Computed properties of Ca2RuPt3 (R-3m)

Ca2RuPt3 was derived from Ca2RhPt3 (R-3m; itself a constructed crystal) by replacing Rh by Co, then replacing Co by Ru.

How was it computed?
Structure relaxed by PBEsol in a DFT program. Relaxed separately: the hybrid HSE06, the machine-learned potential PET-OMat-S and r2SCAN.

Computing times, on virtual CPUs of a shared AMD EPYC server
Method | k-points | One run
PBEsol | 6×6×4 | 80 s on 1 CPU
r2SCAN | 6×6×4 | 74 s on 1 CPU
HSE06 | 6×6×4 | 85 s on 8 CPUs
PET-OMat-S | n/a | under 1 s on 1 CPU
PBEsol+DMFT (w2dynamics) | 10×10×10 | not given
One run is the wall time to compute the 12-atom cell from scratch, at fixed geometry with those k-points, plus any analysis of its bands, orbitals and charges, which differs between methods. DMFT's k-points and times are for primitive cells, which can have fewer atoms, and one run covers its bands and all the iterations of its loop.

HSE06 tends to make a metal's bands too wide and its moments too large, so a GGA is often nearer to measurement. The density of states is a broadened average over interpolated bands, and can be 20% or more from the value at the Fermi level itself.

Where are the atoms?
data_Ca2RuPt3
_symmetry_space_group_name_H-M 'R-3m'
_symmetry_Int_Tables_number 166
_cell_length_a 5.371
_cell_length_b 5.371
_cell_length_c 12.957
_cell_angle_alpha 90
_cell_angle_beta 90
_cell_angle_gamma 120
loop_
_atom_site_label
_atom_site_fract_x
_atom_site_fract_y
_atom_site_fract_z
Ca1 0 0 0.3737
Ru1 0 0 0
Pt1 0 0.5 0.5

What does the calculation predict?
Property | PBEsol | HSE06 | PET-OMat-S | r2SCAN
Formation energy (eV/atom) | −0.643 | −0.693 | −0.670 | −0.736
Volume per atom (Å³) | 17.99 | 18.29 | 18.71 | 18.33
Bulk modulus (GPa) | 154 | n/a | 129 | 150
Density of states within 0.4 eV of E_F (states/eV per atom) | 0.80 | 0.54 | n/a | 0.76
Shear modulus (GPa) | 70 | n/a | 58 | 66
Debye temperature from elasticity (K) | 309 | n/a | 283 | 301

It has no band gap in PBEsol, and the states at the Fermi level are mainly Ru d and Pt d. It has none in HSE06 either. Dynamical mean-field theory (PBEsol+DMFT in w2dynamics; U = 4.7 eV and J = 0.62 eV on Ru d) describes the paramagnet at 600 K. Such results depend on U and J. The paramagnet is a Fermi liquid. It has a mass enhancement of 1.3 and no large unscreened d moment.

What is known of its stability?
At 0 K, PBEsol finds no imaginary vibration at the zone centre.